Relaxed structures from a DFT study of interstitial F in a stack of monoclinic HfO2(010) between TiN(001) electrodes with 7.5 more O per nm²

They can include metastable forms and reference structures, such as a clean host or a free molecule. Learned potentials proposed many of the starting structures, and made any amorphous part.

A periodic cell (FHf56N60O128Ti60), relaxed in r2SCAN:
305
Lattice="10.59 0 0 3.6134 10.0883 0 0.1705 -0.6816 30.7804" pbc="T T T"
Ti 1.538 4.251 0.019
Ti 3.844 5.979 0.017
Ti 12.718 8.497 0.027
N 8.248 7.242 0.122
Ti 3.261 1.741 0.151
N 10.053 4.844 0.199
N 5.908 5.509 0.21
N 12.397 6.385 0.243
N 10.675 8.908 0.237
N 9.556 0.374 0.33
N 5.261 1.442 0.335
N 1.183 2.18 0.312
N 7.532 3.098 0.312
N 3.553 3.863 0.281
N 4.225 7.983 0.328
N 6.544 9.706 0.333
Ti 9.993 4.737 2.122
Ti 8.28 7.241 2.064
N 7.353 0.929 2.236
Ti 7.658 3.023 2.195
N 7.974 5.155 2.244
Ti 5.932 5.547 2.234
Ti 10.623 8.909 2.227
Ti 9.416 0.512 2.277
Ti 5.306 1.351 2.325
N 3.219 1.758 2.333
Ti 1.137 2.18 2.29
N 12.05 4.293 2.262
N 3.855 5.959 2.289
Ti 12.368 6.389 2.279
N 10.313 6.817 2.329
N 12.702 8.477 2.305
N 8.598 9.31 2.334
Ti 6.556 9.698 2.305
N 0.887 0.061 2.356
N 9.698 2.624 2.38
N 5.599 3.459 2.358
Ti 3.549 3.873 2.357
N 6.258 7.62 2.358
Ti 4.195 8.053 2.357
Ti 7.353 0.932 4.443
Ti 3.231 1.762 4.447
N 3.535 3.863 4.45
Ti 12.045 4.305 4.421
Ti 7.971 5.125 4.426
N 5.915 5.545 4.427
Ti 3.847 5.963 4.447
N 12.372 6.388 4.44
Ti 10.293 6.82 4.432
N 8.29 7.215 4.435
N 4.18 8.055 4.445
Ti 12.672 8.471 4.432
N 10.647 8.913 4.433
Ti 0.843 0.089 4.489
N 9.393 0.499 4.455
N 5.291 1.34 4.454
N 1.159 2.195 4.457
Ti 9.689 2.634 4.453
N 7.653 3.031 4.457
Ti 5.609 3.447 4.455
N 10.006 4.718 4.471
Ti 6.288 7.61 4.473
Ti 8.63 9.287 4.457
N 6.55 9.732 4.457
N 7.913 5.102 6.406
N 3.218 1.772 6.539
Ti 3.498 3.87 6.538
N 10.358 6.851 6.453
Ti 4.128 8.019 6.506
N 12.697 8.457 6.543
N 8.611 9.317 6.511
Ti 6.623 9.717 6.547
N 0.873 0.059 6.551
Ti 9.363 0.516 6.621
Ti 5.296 1.351 6.604
N 9.694 2.642 6.56
N 5.595 3.45 6.587
N 12.011 4.31 6.628
Ti 5.952 5.543 6.618
N 3.844 5.958 6.59
N 6.284 7.622 6.613
N 7.348 0.935 6.653
Ti 1.13 2.256 6.651
Ti 9.955 4.762 6.731
Ti 12.34 6.383 6.739
Ti 10.641 8.902 6.682
Ti 7.688 3.017 6.75
Ti 8.38 7.063 6.999
N 9.308 5.661 8.413
Ti 0.894 -0.084 8.549
N 9.443 0.278 8.604
N 5.169 1.423 8.574
N 1.265 2.095 8.598
N 3.545 3.895 8.585
N 5.899 5.599 8.597
N 4.167 8.034 8.626
N 10.683 8.938 8.644
N 6.484 9.793 8.591
N 7.562 3.046 8.708
N 12.491 6.363 8.681
Ti 3.935 5.988 8.827
N 8.155 7.82 8.786
Ti 5.538 3.421 8.863
Ti 6.197 7.729 8.959
Ti 7.451 0.881 9.109
Ti 3.165 1.771 9.165
Ti 12.7 8.345 9.301
Ti 1.786 4.162 9.39
F 10.337 3.763 9.524
Ti 9.836 7.193 9.53
Ti 8.416 9.715 9.513
Ti 8.068 4.716 9.782
Ti 10.312 1.805 10.088
O 0.851 0.375 10.48
O 6.355 0.423 10.543
O 8.614 1.143 10.715
O 2.574 2.947 10.659
O 5.439 3.321 10.651
O 3.689 0.719 10.75
O 3.893 5.858 10.801
O 11.338 7.814 10.827
O 6.071 7.986 10.829
O 11.96 5.126 11.018
O 6.85 5.558 10.994
O 9.299 6.036 10.984
O 13.649 8.366 11.01
O 8.739 8.453 11.04
O 8.528 3.705 11.26
O 10.635 2.488 11.702
Hf 5.148 4.795 11.978
Hf 4.824 9.113 11.957
Hf 10.303 4.598 12.099
Hf 12.869 6.731 12.074
Hf 10.332 9.189 12.09
Hf 7.64 6.995 12.223
Hf 3.123 1.904 12.353
Hf 8.448 2.088 12.527
O 1.621 0.709 13.046
O 6.909 0.836 13.124
O 4.519 3.251 13.27
O 11.39 5.844 13.321
O 6.141 5.936 13.315
O 3.517 5.663 13.414
O 11.727 8.32 13.42
O 6.421 8.383 13.403
O 1.951 3.184 13.522
O 8.764 5.735 13.533
O 3.75 8.214 13.452
O 9.085 8.285 13.495
O 7.162 3.295 13.599
O 4.223 0.782 13.672
O 9.522 0.77 13.658
O 9.779 3.357 13.707
Hf 11.133 1.903 14.402
Hf 5.776 1.962 14.459
Hf 4.986 6.997 14.561
Hf 10.276 6.96 14.574
Hf 3.113 4.189 14.896
Hf 12.943 9.228 14.904
Hf 7.647 9.257 14.91
Hf 8.39 4.212 15.021
O 0.45 0.211 15.592
O 5.728 0.247 15.628
O 4.764 5.297 15.671
O 10.033 5.334 15.776
O 1.684 2.82 16.002
O 4.333 2.826 15.963
O 6.191 7.902 15.981
O 11.492 7.891 15.987
O 6.972 2.84 16.059
O 9.632 2.826 16.113
O 3.535 7.858 16.052
O 8.827 7.879 16.065
O 2.137 5.318 16.272
O 7.401 5.366 16.345
O 8.375 0.244 16.354
O 3.071 0.25 16.356
Hf 5.76 4.236 17.086
Hf 11.063 4.192 17.087
Hf 4.961 9.275 17.081
Hf 10.262 9.278 17.077
Hf 3.08 1.958 17.488
Hf 8.379 1.95 17.529
Hf 7.552 7.021 17.536
Hf 12.84 6.985 17.513
O 1.37 0.9 18.189
O 6.667 0.884 18.216
O 5.842 5.943 18.241
O 11.163 5.915 18.244
O 4.503 3.339 18.525
O 1.868 3.343 18.624
O 9.808 3.347 18.593
O 7.153 3.354 18.643
O 3.686 8.387 18.564
O 6.336 8.403 18.62
O 8.99 8.397 18.572
O 11.638 8.38 18.62
O 3.205 5.921 18.943
O 4.008 0.901 18.974
O 9.313 0.885 18.987
O 8.495 5.932 18.957
Hf 5.726 1.96 19.659
Hf 11.025 1.951 19.666
Hf 4.898 7.009 19.666
Hf 10.202 6.999 19.661
Hf 3.131 4.22 20.092
Hf 8.428 4.217 20.102
Hf 7.608 9.272 20.094
Hf 12.899 9.257 20.1
O 0.417 0.227 20.781
O 5.703 0.247 20.792
O 4.828 5.301 20.816
O 10.123 5.301 20.825
O 1.7 2.829 21.139
O 6.991 2.831 21.149
O 6.172 7.873 21.13
O 11.465 7.867 21.14
O 4.346 2.834 21.183
O 9.643 2.821 21.197
O 3.526 7.88 21.233
O 8.823 7.887 21.212
O 7.469 5.298 21.532
O 12.772 5.291 21.528
O 3.052 0.233 21.561
O 8.347 0.23 21.562
Hf 5.781 4.228 22.237
Hf 11.072 4.212 22.231
Hf 4.955 9.26 22.259
Hf 10.246 9.265 22.256
Hf 3.079 1.946 22.664
Hf 8.368 1.941 22.677
Hf 7.559 7.018 22.67
Hf 12.851 7 22.683
O 1.36 0.882 23.387
O 6.652 0.879 23.41
O 5.907 5.893 23.482
O 11.209 5.873 23.463
O 4.504 3.349 23.689
O 9.794 3.348 23.683
O 6.352 8.399 23.736
O 8.995 8.398 23.744
O 1.844 3.317 23.765
O 7.13 3.318 23.77
O 3.7 8.398 23.786
O 11.64 8.38 23.766
O 8.597 5.919 24.016
O 4.006 0.911 24.142
O 9.286 0.884 24.141
O 3.286 5.923 24.052
Hf 10.985 1.956 24.828
Hf 4.933 7.029 24.847
Hf 10.23 7 24.818
Hf 5.691 1.966 24.854
Hf 3.065 4.23 25.163
Hf 8.34 4.264 25.162
Hf 7.558 9.296 25.297
Hf 12.873 9.265 25.317
O 5.571 0.318 26.114
O 10.845 0.334 26.056
O 9.537 2.95 26.225
O 6.164 7.995 26.217
O 1.622 2.799 26.336
O 6.891 2.882 26.332
O 4.301 3.01 26.277
O 9.819 5.495 26.266
O 4.495 5.553 26.29
O 8.844 7.939 26.292
O 11.519 7.87 26.263
O 7.19 5.348 26.387
O 12.46 5.252 26.389
O 3.565 7.973 26.451
O 2.892 0.384 26.65
O 8.152 0.287 26.68
Hf 10.265 9.117 27.329
Hf 5.01 9.285 27.348
Hf 10.972 4.158 27.515
Hf 5.697 4.405 27.573
Hf 8.295 2.077 27.666
Hf 2.787 6.475 27.709
Hf 8.276 6.515 27.722
Hf 3.153 2.121 27.781
O 10.005 2.628 28.615
O 11.637 5.71 28.634
O 4.906 2.814 28.709
O 6.568 5.93 28.687
O 9.922 7.493 28.736
O 9.215 5.05 28.839
O 0.59 0.287 28.933
O 1.902 3.298 28.902
O 7.237 3.417 28.901
O 4.008 5.356 28.882
O 7.638 8.146 28.875
O 12.964 7.935 29.03
O 5.216 8.166 29.036
O 6.274 -0.156 29.103
O 3.251 0.752 29.185
O 8.488 0.794 29.229
Ti 10.21 1.382 30.014
Ti 10.544 6.134 30.119
Ti 6.386 7.05 30.231
Ti 8.834 8.615 30.192
Ti 8.183 4.352 30.41
Ti 5.729 2.843 30.455
Ti 4.784 9.264 30.546
Ti 7.422 0.302 30.685

A periodic cell (FHf56N60O128Ti60), relaxed in r2SCAN:
305
Lattice="10.59 0 0 3.6134 10.0883 0 0.1705 -0.6816 30.7804" pbc="T T T"
Ti 1.574 4.258 0.022
Ti 3.891 5.979 0.043
Ti 12.756 8.493 0.026
Ti 3.292 1.742 0.145
N 8.29 7.248 0.146
N 10.102 4.841 0.197
N 5.957 5.496 0.226
N 12.432 6.388 0.244
N 10.71 8.9 0.244
N 9.593 0.378 0.325
N 1.23 2.171 0.314
N 7.567 3.103 0.322
N 3.592 3.86 0.292
N 4.265 7.99 0.327
N 6.584 9.713 0.348
N 5.305 1.439 0.354
Ti 10.017 4.731 2.114
Ti 8.321 7.236 2.087
N 7.394 0.922 2.24
Ti 7.691 3.021 2.223
Ti 10.665 8.922 2.244
Ti 9.46 0.505 2.271
Ti 5.336 1.348 2.322
Ti 1.184 2.183 2.306
N 12.097 4.293 2.254
N 8.019 5.157 2.267
Ti 5.981 5.553 2.269
N 3.904 5.96 2.283
Ti 12.412 6.392 2.291
Ti 4.245 8.044 2.349
N 12.746 8.479 2.303
Ti 6.595 9.694 2.313
N 0.931 0.061 2.355
N 3.271 1.754 2.352
N 9.738 2.623 2.365
N 5.634 3.458 2.383
Ti 3.624 3.879 2.353
N 10.351 6.815 2.362
N 6.299 7.623 2.372
N 8.64 9.313 2.358
N 9.437 0.502 4.431
N 1.201 2.193 4.434
Ti 9.725 2.652 4.429
N 3.576 3.876 4.44
Ti 12.064 4.331 4.399
N 10.051 4.72 4.4
Ti 3.899 5.978 4.434
Ti 10.353 6.801 4.431
Ti 12.727 8.466 4.427
N 10.689 8.888 4.442
Ti 0.907 0.067 4.47
Ti 7.376 0.917 4.451
N 5.341 1.336 4.482
Ti 3.283 1.749 4.498
N 7.695 3.038 4.461
Ti 5.674 3.453 4.484
Ti 8.037 5.127 4.466
N 5.976 5.542 4.458
N 12.412 6.398 4.451
N 8.333 7.217 4.467
Ti 6.313 7.642 4.496
N 4.224 8.067 4.466
Ti 8.656 9.28 4.468
N 6.59 9.734 4.484
Ti 1.132 2.278 6.538
N 9.732 2.635 6.536
Ti 3.546 3.955 6.531
N 12.08 4.323 6.498
N 8.036 5.114 6.525
N 12.76 8.484 6.508
N 8.648 9.298 6.546
N 0.909 0.084 6.563
Ti 9.412 0.482 6.59
Ti 5.354 1.286 6.635
N 3.253 1.791 6.572
N 5.647 3.461 6.586
Ti 5.982 5.57 6.634
N 3.895 5.985 6.605
N 10.37 6.767 6.642
Ti 4.187 8.061 6.586
Ti 6.634 9.703 6.632
N 7.373 0.904 6.657
Ti 7.731 3.021 6.653
Ti 12.413 6.386 6.684
N 6.303 7.643 6.658
Ti 10.695 8.885 6.71
Ti 8.366 7.192 6.849
Ti 10.072 4.702 6.91
N 9.422 0.459 8.537
N 1.146 2.197 8.539
N 5.191 1.458 8.642
Ti 3.209 1.908 8.553
N 3.555 3.947 8.559
N 4.236 8.065 8.619
N 10.903 8.787 8.571
N 7.703 3.02 8.653
N 5.927 5.562 8.656
N 12.478 6.525 8.666
N 8.308 6.979 8.719
N 6.57 9.829 8.728
Ti 0.849 0.182 8.793
N 10.048 4.681 8.793
Ti 5.649 3.437 8.862
Ti 3.909 5.88 8.936
Ti 7.392 0.781 9.009
Ti 6.202 7.723 8.973
Ti 10.348 6.851 9.296
Ti 12.802 8.366 9.275
Ti 9.587 2.557 9.485
Ti 7.998 5.081 9.615
Ti 1.643 3.798 9.771
Ti 4.44 0.026 10.237
O 6.416 0.166 10.428
O 0.656 0.379 10.508
O 8.533 1.26 10.597
O 2.855 2.673 10.554
O 5.715 3.445 10.607
O 3.949 5.769 10.838
O 5.981 7.792 10.809
O 11.32 7.764 10.795
O 10.898 3.004 10.874
O 9.371 6.142 10.873
O 8.648 3.685 10.976
O 12.036 5.207 11.029
O 13.66 8.307 11.008
O 6.968 5.52 11.118
O 8.528 8.533 11.092
O 2.998 0.095 11.364
F 4.841 1.452 11.521
Hf 4.845 9.178 11.913
Hf 10.286 4.687 11.999
Hf 5.222 4.731 12.05
Hf 10.295 9.088 12.059
Hf 12.902 6.78 12.152
Hf 7.583 7.052 12.266
Hf 2.984 1.848 12.44
Hf 8.311 2.065 12.414
O 1.366 0.768 13.13
O 6.823 0.783 13.059
O 4.447 3.275 13.328
O 11.368 5.86 13.312
O 9.73 3.281 13.443
O 6.125 5.936 13.374
O 11.707 8.31 13.392
O 1.841 3.22 13.529
O 7.073 3.31 13.466
O 3.495 5.686 13.465
O 8.755 5.72 13.472
O 3.713 8.239 13.452
O 9.047 8.264 13.502
O 6.373 8.379 13.457
O 9.36 0.823 13.673
O 4.027 0.845 13.895
Hf 5.717 1.922 14.435
Hf 11.015 1.94 14.468
Hf 10.255 6.945 14.573
Hf 4.93 7.012 14.57
Hf 3.087 4.171 14.894
Hf 8.354 4.205 14.921
Hf 12.909 9.243 14.882
Hf 7.595 9.234 14.96
O 0.381 0.22 15.625
O 5.724 0.206 15.602
O 4.725 5.296 15.693
O 10.008 5.281 15.704
O 1.659 2.81 16.024
O 4.312 2.816 15.991
O 6.948 2.824 15.972
O 9.586 2.825 16.016
O 6.154 7.885 16.01
O 11.469 7.887 15.966
O 8.809 7.839 16.077
O 3.502 7.86 16.057
O 7.399 5.326 16.302
O 12.691 5.316 16.269
O 3.052 0.212 16.432
O 8.345 0.228 16.364
Hf 5.736 4.213 17.059
Hf 11.038 4.198 17.074
Hf 4.92 9.272 17.095
Hf 10.238 9.259 17.075
Hf 8.347 1.94 17.495
Hf 3.053 1.954 17.503
Hf 7.519 6.992 17.528
Hf 12.819 6.979 17.505
O 1.334 0.899 18.2
O 6.628 0.889 18.184
O 5.82 5.916 18.229
O 11.116 5.92 18.212
O 4.48 3.334 18.531
O 9.776 3.33 18.543
O 1.834 3.349 18.63
O 7.132 3.339 18.614
O 3.66 8.379 18.572
O 6.307 8.378 18.631
O 8.957 8.387 18.572
O 11.611 8.372 18.613
O 3.174 5.916 18.944
O 3.975 0.9 18.997
O 9.271 0.886 18.98
O 8.47 5.918 18.951
Hf 5.704 1.951 19.653
Hf 10.992 1.951 19.662
Hf 4.88 6.994 19.661
Hf 10.176 6.995 19.656
Hf 3.112 4.209 20.09
Hf 8.402 4.206 20.087
Hf 7.585 9.258 20.091
Hf 12.876 9.253 20.093
O 0.394 0.225 20.776
O 5.693 0.232 20.778
O 4.812 5.291 20.813
O 10.112 5.284 20.801
O 1.681 2.819 21.139
O 6.972 2.826 21.136
O 6.151 7.86 21.134
O 11.447 7.861 21.132
O 4.33 2.825 21.187
O 9.619 2.818 21.183
O 3.509 7.875 21.23
O 8.805 7.874 21.211
O 7.458 5.287 21.529
O 12.758 5.283 21.528
O 3.039 0.22 21.569
O 8.331 0.223 21.564
Hf 5.766 4.22 22.234
Hf 11.056 4.208 22.224
Hf 4.936 9.254 22.254
Hf 10.229 9.259 22.252
Hf 3.064 1.937 22.665
Hf 8.351 1.935 22.674
Hf 7.54 7.01 22.67
Hf 12.836 6.994 22.679
O 1.341 0.877 23.384
O 6.631 0.877 23.403
O 5.891 5.885 23.479
O 11.188 5.871 23.454
O 4.493 3.344 23.691
O 9.781 3.342 23.675
O 6.335 8.393 23.737
O 8.977 8.395 23.743
O 1.831 3.314 23.764
O 7.118 3.314 23.768
O 3.684 8.395 23.784
O 11.625 8.377 23.757
O 8.579 5.915 24.021
O 9.267 0.885 24.142
O 3.271 5.92 24.054
O 3.987 0.909 24.152
Hf 10.974 1.955 24.826
Hf 4.919 7.027 24.844
Hf 10.215 6.999 24.814
Hf 5.682 1.963 24.858
Hf 3.059 4.221 25.162
Hf 8.33 4.256 25.165
Hf 7.545 9.289 25.299
Hf 12.859 9.261 25.312
O 5.56 0.315 26.118
O 10.831 0.332 26.052
O 9.539 2.949 26.224
O 11.501 7.877 26.249
O 6.15 7.992 26.216
O 1.623 2.794 26.333
O 6.895 2.874 26.332
O 4.3 3.008 26.28
O 4.496 5.549 26.292
O 9.821 5.491 26.266
O 8.833 7.934 26.296
O 7.196 5.343 26.402
O 12.465 5.251 26.391
O 3.552 7.965 26.448
O 8.15 0.283 26.69
O 2.882 0.374 26.662
Hf 10.259 9.116 27.329
Hf 4.991 9.279 27.344
Hf 10.981 4.158 27.513
Hf 5.7 4.411 27.587
Hf 8.306 2.073 27.669
Hf 2.811 6.455 27.718
Hf 8.294 6.507 27.732
Hf 3.165 2.112 27.781
O 10.023 2.63 28.608
O 11.66 5.701 28.637
O 4.925 2.808 28.709
O 6.592 5.929 28.707
O 9.949 7.491 28.738
O 0.625 0.309 28.934
O 1.927 3.291 28.904
O 7.25 3.412 28.907
O 9.234 5.049 28.851
O 4.042 5.35 28.889
O 7.672 8.138 28.895
O 13.001 7.927 29.029
O 5.253 8.189 29.042
O 6.313 -0.155 29.113
O 3.31 0.746 29.191
O 8.526 0.799 29.236
Ti 10.242 1.403 30.024
Ti 10.578 6.13 30.124
Ti 6.422 7.071 30.24
Ti 8.882 8.608 30.206
Ti 8.19 4.351 30.418
Ti 5.767 2.84 30.452
Ti 4.815 9.288 30.55
Ti 7.469 0.301 30.691

A periodic cell (FHf56N60O128Ti60), relaxed in r2SCAN:
305
Lattice="10.59 0 0 3.6134 10.0883 0 0.1705 -0.6816 30.7804" pbc="T T T"
Ti 1.574 4.273 0.016
Ti 3.884 5.992 0.033
Ti 12.762 8.505 0.024
N 8.282 7.263 0.132
Ti 3.295 1.755 0.156
N 10.104 4.854 0.183
N 5.951 5.516 0.219
N 12.435 6.401 0.243
N 10.71 8.924 0.232
N 9.597 0.392 0.324
N 5.302 1.455 0.34
N 1.224 2.189 0.313
N 7.571 3.113 0.312
N 3.59 3.879 0.284
N 4.263 8.002 0.33
N 6.584 9.721 0.339
Ti 10.021 4.746 2.103
Ti 8.323 7.254 2.059
N 7.394 0.939 2.236
Ti 7.694 3.041 2.21
N 8.016 5.174 2.237
Ti 5.977 5.565 2.249
Ti 10.658 8.93 2.217
Ti 9.46 0.519 2.27
Ti 5.343 1.365 2.323
N 3.265 1.774 2.338
Ti 1.174 2.208 2.3
N 12.094 4.306 2.254
N 3.904 5.975 2.289
Ti 12.408 6.406 2.298
N 10.347 6.839 2.326
N 12.742 8.5 2.3
N 8.64 9.323 2.343
Ti 6.596 9.715 2.312
N 0.93 0.078 2.354
N 9.74 2.637 2.367
N 5.635 3.48 2.36
Ti 3.614 3.888 2.353
N 6.301 7.64 2.376
Ti 4.245 8.068 2.359
N 9.436 0.526 4.446
Ti 7.389 0.946 4.436
Ti 3.283 1.775 4.449
Ti 9.727 2.685 4.446
N 3.571 3.886 4.446
Ti 12.057 4.33 4.42
N 10.049 4.736 4.368
Ti 8.037 5.131 4.447
N 5.97 5.565 4.446
Ti 3.898 5.98 4.45
N 12.414 6.408 4.439
Ti 10.34 6.808 4.429
Ti 12.707 8.497 4.427
N 10.688 8.923 4.421
Ti 0.893 0.105 4.478
N 5.337 1.356 4.467
N 1.204 2.212 4.455
N 7.699 3.05 4.459
Ti 5.667 3.457 4.463
N 8.327 7.235 4.501
Ti 6.325 7.649 4.494
N 4.215 8.082 4.453
Ti 8.67 9.321 4.474
N 6.589 9.757 4.473
N 8 5.119 6.424
Ti 3.578 3.884 6.538
N 10.402 6.834 6.459
Ti 4.157 8.082 6.519
N 12.744 8.494 6.532
N 8.657 9.326 6.52
N 0.902 0.112 6.566
Ti 9.425 0.54 6.618
N 7.384 0.954 6.634
Ti 5.326 1.338 6.635
N 3.259 1.807 6.555
Ti 1.168 2.297 6.596
N 9.741 2.667 6.551
N 5.64 3.482 6.595
N 12.047 4.333 6.57
Ti 5.99 5.593 6.633
N 3.882 5.988 6.593
Ti 12.364 6.37 6.572
Ti 6.613 9.768 6.606
Ti 7.727 3.034 6.674
N 6.308 7.665 6.659
Ti 10.713 8.941 6.755
Ti 8.448 7.158 6.881
Ti 9.975 4.754 7.152
N 9.088 6.021 8.425
N 9.475 0.419 8.583
N 5.212 1.444 8.597
N 1.288 2.184 8.645
N 3.595 3.92 8.552
N 5.911 5.66 8.62
N 4.156 8.087 8.633
N 10.875 8.997 8.596
N 6.475 9.875 8.595
Ti 0.91 0.12 8.697
N 7.66 3.076 8.68
N 12.435 6.363 8.693
Ti 5.622 3.481 8.844
Ti 3.882 5.952 8.836
F 8.064 8.042 8.784
Ti 6.026 7.722 8.917
Ti 7.477 0.88 9.075
Ti 3.227 1.906 9.149
N 10.337 4.228 9.118
Ti 12.749 8.427 9.258
Ti 1.747 4.123 9.411
Ti 10.632 6.39 9.613
Ti 8.193 4.749 9.718
Ti 8.337 9.812 9.72
Ti 10.09 2.283 9.911
O 0.82 0.415 10.504
O 6.343 0.363 10.536
O 5.558 3.306 10.625
O 8.6 1.155 10.696
O 2.792 3.102 10.686
O 3.643 0.799 10.784
O 3.877 5.862 10.799
O 11.322 7.812 10.832
O 6.009 7.938 10.798
O 11.879 5.294 10.968
O 6.939 5.464 11.013
O 13.626 8.396 11.007
O 8.724 3.571 11.146
O 9.354 6.059 11.069
O 8.517 8.562 11.15
O 10.991 2.739 11.356
Hf 5.138 4.753 11.93
Hf 4.779 9.14 11.912
Hf 10.242 9.116 12.06
Hf 10.326 4.594 12.158
Hf 12.877 6.83 12.158
Hf 7.608 6.97 12.204
Hf 2.96 1.959 12.374
Hf 8.339 2.006 12.502
O 1.5 0.727 13.084
O 6.807 0.784 13.096
O 4.441 3.248 13.248
O 6.094 5.92 13.277
O 3.482 5.665 13.431
O 11.405 5.846 13.369
O 3.688 8.196 13.422
O 11.676 8.313 13.418
O 6.357 8.375 13.394
O 7.097 3.271 13.539
O 8.744 5.674 13.543
O 9.035 8.225 13.521
O 1.839 3.222 13.569
O 9.729 3.234 13.601
O 9.443 0.747 13.654
O 4.106 0.798 13.675
Hf 5.694 1.94 14.43
Hf 11.059 1.88 14.482
Hf 4.953 6.985 14.53
Hf 10.232 6.928 14.595
Hf 3.082 4.197 14.901
Hf 7.592 9.239 14.888
Hf 12.889 9.203 14.907
Hf 8.356 4.167 14.985
O 0.383 0.177 15.617
O 5.676 0.226 15.603
O 4.75 5.282 15.656
O 10.003 5.273 15.758
O 1.654 2.794 16.032
O 4.297 2.813 15.953
O 6.939 2.81 16.019
O 3.497 7.828 16.038
O 6.158 7.876 15.969
O 11.452 7.869 15.99
O 9.607 2.781 16.073
O 8.792 7.856 16.07
O 8.323 0.222 16.346
O 7.389 5.323 16.324
O 12.701 5.299 16.287
O 3.029 0.226 16.354
Hf 5.734 4.209 17.068
Hf 11.038 4.173 17.099
Hf 4.932 9.242 17.085
Hf 10.212 9.262 17.067
Hf 3.049 1.934 17.489
Hf 8.341 1.926 17.517
Hf 7.521 6.992 17.524
Hf 12.812 6.972 17.517
O 1.341 0.874 18.191
O 6.626 0.872 18.198
O 5.81 5.918 18.222
O 11.129 5.902 18.236
O 4.474 3.319 18.515
O 1.837 3.323 18.632
O 7.125 3.333 18.627
O 9.774 3.322 18.571
O 3.656 8.365 18.56
O 6.307 8.376 18.614
O 8.955 8.379 18.569
O 11.603 8.368 18.615
O 3.173 5.904 18.945
O 8.466 5.913 18.949
O 3.978 0.881 18.975
O 9.278 0.866 18.977
Hf 5.696 1.945 19.657
Hf 10.996 1.931 19.664
Hf 4.874 6.986 19.663
Hf 10.173 6.988 19.659
Hf 3.106 4.2 20.092
Hf 8.401 4.201 20.096
Hf 12.869 9.239 20.098
Hf 7.581 9.251 20.091
O 0.39 0.211 20.776
O 5.681 0.229 20.782
O 4.81 5.28 20.808
O 10.102 5.282 20.812
O 1.676 2.812 21.139
O 6.967 2.819 21.14
O 6.148 7.856 21.125
O 11.442 7.854 21.134
O 4.324 2.816 21.179
O 9.618 2.806 21.186
O 3.505 7.864 21.227
O 8.801 7.871 21.209
O 7.451 5.284 21.529
O 12.754 5.276 21.526
O 3.032 0.217 21.56
O 8.326 0.218 21.559
Hf 5.763 4.215 22.237
Hf 11.052 4.201 22.227
Hf 4.934 9.248 22.257
Hf 10.225 9.255 22.255
Hf 3.06 1.931 22.666
Hf 8.349 1.93 22.676
Hf 7.539 7.005 22.672
Hf 12.832 6.986 22.682
O 1.339 0.871 23.383
O 6.63 0.872 23.404
O 5.888 5.882 23.478
O 11.188 5.864 23.456
O 4.488 3.339 23.685
O 9.777 3.338 23.676
O 6.334 8.389 23.732
O 8.975 8.39 23.74
O 1.828 3.309 23.763
O 7.115 3.311 23.768
O 3.681 8.389 23.781
O 11.623 8.373 23.757
O 8.579 5.911 24.017
O 3.987 0.904 24.145
O 9.268 0.879 24.138
O 3.27 5.914 24.051
Hf 10.971 1.953 24.828
Hf 4.916 7.023 24.845
Hf 10.214 6.996 24.815
Hf 5.678 1.963 24.859
Hf 3.053 4.218 25.164
Hf 8.326 4.254 25.166
Hf 7.542 9.289 25.299
Hf 12.857 9.259 25.313
O 5.556 0.315 26.114
O 10.827 0.331 26.052
O 9.534 2.946 26.221
O 11.502 7.874 26.25
O 6.146 7.993 26.213
O 1.617 2.796 26.332
O 6.89 2.877 26.33
O 4.296 3.004 26.274
O 4.491 5.546 26.288
O 9.817 5.49 26.263
O 8.833 7.934 26.29
O 7.193 5.347 26.396
O 12.46 5.253 26.389
O 3.552 7.966 26.445
O 8.146 0.285 26.683
O 2.881 0.376 26.659
Hf 10.256 9.117 27.326
Hf 4.991 9.284 27.345
Hf 10.976 4.163 27.515
Hf 5.699 4.417 27.585
Hf 8.299 2.074 27.67
Hf 2.802 6.463 27.716
Hf 8.29 6.513 27.73
Hf 3.161 2.115 27.784
O 10.014 2.637 28.606
O 11.655 5.71 28.636
O 4.92 2.818 28.705
O 6.584 5.941 28.696
O 9.944 7.499 28.734
O 9.23 5.057 28.847
O 0.626 0.32 28.931
O 1.921 3.301 28.899
O 7.246 3.421 28.903
O 4.037 5.361 28.886
O 7.665 8.152 28.88
O 13.002 7.937 29.025
O 5.245 8.194 29.041
O 6.304 -0.141 29.1
O 3.3 0.758 29.193
O 8.524 0.798 29.231
Ti 10.241 1.411 30.022
Ti 10.575 6.142 30.126
Ti 6.415 7.079 30.234
Ti 8.867 8.63 30.194
Ti 5.761 2.851 30.449
Ti 8.192 4.357 30.419
Ti 4.818 9.299 30.548
Ti 7.46 0.315 30.685
